Relaxed structures: P-6m2 TaN(10-10) on P63/mmc PdTe(10-10)

6 cells of TaN(10-10) on 2 of PdTe(10-10), with [1-210] along [0001]; the film is strained by −2.6% and −3.5% in the plane and +1.4% along its normal. The learned potential PET-MAD placed the film on the substrate, for up to three pairs of terminations. DFT then relaxed up to 6 Å on each side of the interface, with the rest of the substrate held and the rest of the film rigid, and the same atoms of each slab alone.

The interface (30 N, 16 Pd, 30 Ta and 16 Te atoms), relaxed in r2SCAN+rVV10:
92
Lattice="0 5.7084 0 -8.3402 0 0 0 0 40.32" pbc="T T F"
Te -8.333 1.414 6.825
Te -4.163 1.414 6.825
Pd -6.25 0.009 8.029
Pd -2.08 0.009 8.029
Pd -6.248 2.82 8.024
Pd -2.078 2.82 8.024
Te -8.335 4.269 9.043
Te -4.165 4.269 9.043
Te -6.254 1.422 10.421
Te -2.084 1.422 10.421
Pd -4.17 5.695 11.549
Pd 0 5.695 11.549
Pd -4.171 2.861 11.552
Pd -0.001 2.861 11.552
Te -6.255 4.281 12.747
Te -2.085 4.281 12.747
Te -4.17 1.427 13.951
Te 0 1.427 13.951
Pd -6.261 0.005 15.162
Pd -2.08 0.005 15.162
Pd -6.26 2.842 15.165
Pd -2.081 2.842 15.164
Te -4.171 4.277 16.246
Te -0.001 4.276 16.273
Te -6.286 1.417 17.652
Te -2.061 1.417 17.652
Pd -4.174 2.838 18.613
Pd -4.173 5.702 18.621
Pd -0.003 2.86 18.691
Pd -0.004 5.683 18.701
Te -6.195 4.268 19.791
Te -2.152 4.268 19.79
N -6.979 2.798 22.538
N -4.191 2.797 22.521
N -1.403 2.798 22.539
N -6.979 5.667 22.54
N -4.191 5.668 22.522
N -1.403 5.667 22.54
Ta -5.579 4.232 23.149
Ta -2.803 4.232 23.15
Ta -5.579 1.379 23.179
Ta -2.803 1.378 23.179
Ta -0.021 1.379 23.179
Ta -0.021 4.232 23.195
N -6.97 1.378 24.93
N -4.191 1.378 24.927
N -1.412 1.378 24.93
N -6.971 4.232 24.925
N -4.191 4.232 24.913
N -1.411 4.232 24.925
Ta -5.581 2.806 25.789
Ta -2.802 2.806 25.789
Ta -0.021 2.805 25.796
Ta -5.581 5.658 25.789
Ta -2.802 5.658 25.79
Ta -0.021 5.659 25.796
N -6.971 2.805 27.51
N -4.191 2.805 27.51
N -1.411 2.805 27.51
N -6.971 5.659 27.51
N -4.191 5.659 27.51
N -1.411 5.659 27.51
Ta -5.581 1.378 28.377
Ta -2.801 1.378 28.377
Ta -0.021 1.378 28.377
Ta -5.581 4.232 28.377
Ta -2.801 4.232 28.377
Ta -0.021 4.232 28.377
N -6.973 1.376 30.076
N -4.193 1.376 30.076
N -1.413 1.376 30.076
N -6.973 4.23 30.076
N -4.193 4.23 30.076
N -1.413 4.23 30.076
Ta -5.58 2.804 30.943
Ta -2.8 2.804 30.943
Ta -0.02 2.804 30.943
Ta -5.58 5.658 30.943
Ta -2.8 5.658 30.943
Ta -0.02 5.658 30.943
N -6.973 2.806 32.636
N -4.193 2.806 32.636
N -1.413 2.806 32.636
N -6.973 5.66 32.636
N -4.193 5.66 32.636
N -1.413 5.66 32.636
Ta -5.581 1.379 33.522
Ta -2.801 1.379 33.522
Ta -0.021 1.379 33.522
Ta -5.581 4.233 33.522
Ta -2.801 4.233 33.522
Ta -0.021 4.233 33.522

The strained slab of P-6m2 TaN(10-10) alone (30 N and 30 Ta atoms), relaxed in r2SCAN+rVV10:
60
Lattice="0 5.7084 0 -8.3402 0 0 0 0 24" pbc="T T F"
N -6.975 2.805 6.493
N -4.195 2.805 6.493
N -1.415 2.805 6.493
N -6.975 5.66 6.493
N -4.195 5.66 6.493
N -1.415 5.66 6.493
Ta -5.585 1.379 7.134
Ta -2.805 1.379 7.134
Ta -0.025 1.379 7.134
Ta -5.585 4.233 7.134
Ta -2.805 4.233 7.134
Ta -0.025 4.233 7.134
N -6.975 1.378 8.891
N -4.195 1.378 8.891
N -1.415 1.378 8.891
N -6.975 4.233 8.891
N -4.195 4.233 8.891
N -1.415 4.233 8.891
Ta -5.585 2.806 9.758
Ta -2.805 2.806 9.758
Ta -0.025 2.806 9.758
Ta -5.585 5.66 9.758
Ta -2.805 5.66 9.758
Ta -0.025 5.66 9.758
N -6.975 2.806 11.478
N -4.195 2.806 11.478
N -1.415 2.806 11.478
N -6.975 5.66 11.478
N -4.195 5.66 11.478
N -1.415 5.66 11.478
Ta -5.585 1.379 12.345
Ta -2.805 1.379 12.345
Ta -0.025 1.379 12.345
Ta -5.585 4.233 12.345
Ta -2.805 4.233 12.345
Ta -0.025 4.233 12.345
N -6.977 1.377 14.045
N -4.197 1.377 14.045
N -1.417 1.377 14.045
N -6.977 4.232 14.045
N -4.197 4.232 14.045
N -1.417 4.232 14.045
Ta -5.584 2.805 14.911
Ta -2.804 2.805 14.911
Ta -0.024 2.805 14.911
Ta -5.584 5.66 14.911
Ta -2.804 5.66 14.911
Ta -0.024 5.66 14.911
N -6.977 2.807 16.604
N -4.197 2.807 16.604
N -1.417 2.807 16.604
N -6.977 5.661 16.604
N -4.197 5.661 16.604
N -1.417 5.661 16.604
Ta -5.585 1.38 17.49
Ta -2.805 1.38 17.49
Ta -0.025 1.38 17.49
Ta -5.585 4.234 17.49
Ta -2.805 4.234 17.49
Ta -0.025 4.234 17.49
